Relaxed crystal structures

Sc2Rh5CuB2 (P4/mbm), relaxed in r2SCAN:
{"group": "P4/mbm", "cell": {"a": 9.216, "c": 3.049}, "sites": [["Sc", "4g", 0.1751, 0.6751, 0], ["Rh", "2c", 0, 0.5, 0.5], ["Rh", "8j", 0.0711, 0.2156, 0.5], ["Cu", "2a", 0, 0, 0], ["B", "4g", 0.373, 0.873, 0]]}

Rh18B11 (P1), relaxed in r2SCAN:
{"group": "P1", "cell": {"a": 5.486, "b": 6.849, "c": 9.099, "alpha": 110.87, "beta": 94.53, "gamma": 90.59}, "sites": [["Rh", "1a", 0, 0, 0], ["Rh", "1a", 0.0097, 0.3792, 0.2512], ["Rh", "1a", 0.0393, 0.7495, 0.5072], ["Rh", "1a", 0.114, 0.4143, 0.9704], ["Rh", "1a", 0.1688, 0.0389, 0.3134], ["Rh", "1a", 0.2237, 0.6512, 0.799], ["Rh", "1a", 0.3112, 0.0471, 0.7599], ["Rh", "1a", 0.3749, 0.6695, 0.2431], ["Rh", "1a", 0.424, 0.3008, 0.5899], ["Rh", "1a", 0.5071, 0.9535, 0.0456], ["Rh", "1a", 0.5297, 0.3253, 0.2972], ["Rh", "1a", 0.5463, 0.7042, 0.5546], ["Rh", "1a", 0.6076, 0.3376, 0.002], ["Rh", "1a", 0.6965, 0.9979, 0.4081], ["Rh", "1a", 0.7245, 0.603, 0.8174], ["Rh", "1a", 0.8076, 0.1123, 0.7315], ["Rh", "1a", 0.8438, 0.7103, 0.1474], ["Rh", "1a", 0.9258, 0.3761, 0.5483], ["B", "1a", 0.0652, 0.0843, 0.5472], ["B", "1a", 0.1244, 0.3244, 0.7338], ["B", "1a", 0.1814, 0.7615, 0.0615], ["B", "1a", 0.2539, 0.4707, 0.4596], ["B", "1a", 0.2926, 0.2319, 0.0832], ["B", "1a", 0.3663, 0.9498, 0.4997], ["B", "1a", 0.4799, 0.6179, 0.0031], ["B", "1a", 0.631, 0.9052, 0.825], ["B", "1a", 0.7339, 0.621, 0.3353], ["B", "1a", 0.8094, 0.0848, 0.2198], ["B", "1a", 0.9302, 0.8175, 0.7366]]}

Rh13Cu3 (Amm2), relaxed in r2SCAN:
{"group": "Amm2", "cell": {"a": 7.525, "b": 7.532, "c": 7.57}, "sites": [["Rh", "2a", 0, 0, 0], ["Rh", "2a", 0, 0, 0.4991], ["Rh", "2b", 0.5, 0, 0.5029], ["Rh", "4c", 0.251, 0, 0.7524], ["Rh", "4d", 0, 0.249, 0.2505], ["Rh", "4e", 0.5, 0.248, 0.7537], ["Rh", "8f", 0.25, 0.2488, 0.5003], ["Cu", "2b", 0.5, 0, 0.009], ["Cu", "4c", 0.2525, 0, 0.2479]]}
